Computed properties of SrAgAu4 (P-6m2)

SrAgAu4 was modelled from SrPdAu4 (P-6m2; itself a constructed crystal) by replacing Pd by Ag.

How was it computed?
Structure relaxed by r2SCAN in the program VASP. Also run on that structure: the hybrid HSE06 (VASP). Relaxed separately: PBEsol (VASP) and the machine-learned potential PET-MAD-S 1.6.

Computing times, on virtual CPUs of a shared Intel Xeon server
Method | k-points | One run
r2SCAN (VASP) | 7×7×8 | not given
r2SCAN (GPAW) | 7×7×8 | 2 min on 4 CPUs
PBEsol (VASP) | 7×7×8 | not given
MS-B86bl (VASP) | 7×7×8 | not given
HSE06 (VASP) | 6×6×8 | not given
PET-MAD-S 1.6 | n/a | under 1 s on 1 CPU
One run is the wall time to compute the 6-atom cell from scratch, at fixed geometry with those k-points, plus any analysis of its bands, orbitals and charges, which differs between methods. HSE06 (VASP) takes its exact exchange from every second k-point along each axis.

HSE06 tends to make a metal's bands too wide and its moments too large, so a GGA is often nearer to measurement. The density of states is a broadened average over interpolated bands, and can be 20% or more from the value at the Fermi level itself.

What does the calculation predict?
Property | Method and value
Formation energy (eV/atom) | r2SCAN gives −0.448, PBEsol gives −0.405, PET-MAD-S 1.6 gives −0.427
Volume per atom (Å³) | r2SCAN gives 21.32, PBEsol gives 20.63, PET-MAD-S 1.6 gives 21.47
Bulk modulus (GPa) | PET-MAD-S 1.6 gives 90
Density of states within 0.4 eV of E_F (states/eV per atom) | r2SCAN gives 0.34, HSE06 gives 0.28, PBEsol gives 0.36

It has no band gap in r2SCAN. It has none in HSE06 either.

What is known of its stability?
At 0 K, PET-MAD-S 1.6 finds no imaginary vibration in a supercell of 48 atoms.

Where are the atoms?
data_SrAgAu4
_symmetry_space_group_name_H-M 'P-6m2'
_symmetry_Int_Tables_number 187
_cell_length_a 5.63
_cell_length_b 5.63
_cell_length_c 4.66
_cell_angle_alpha 90
_cell_angle_beta 90
_cell_angle_gamma 120
loop_
_atom_site_label
_atom_site_fract_x
_atom_site_fract_y
_atom_site_fract_z
Sr1 0 0 0
Ag1 0.3333 0.6667 0
Au1 0.6667 0.3333 0
Au2 0.001 0.5005 0.5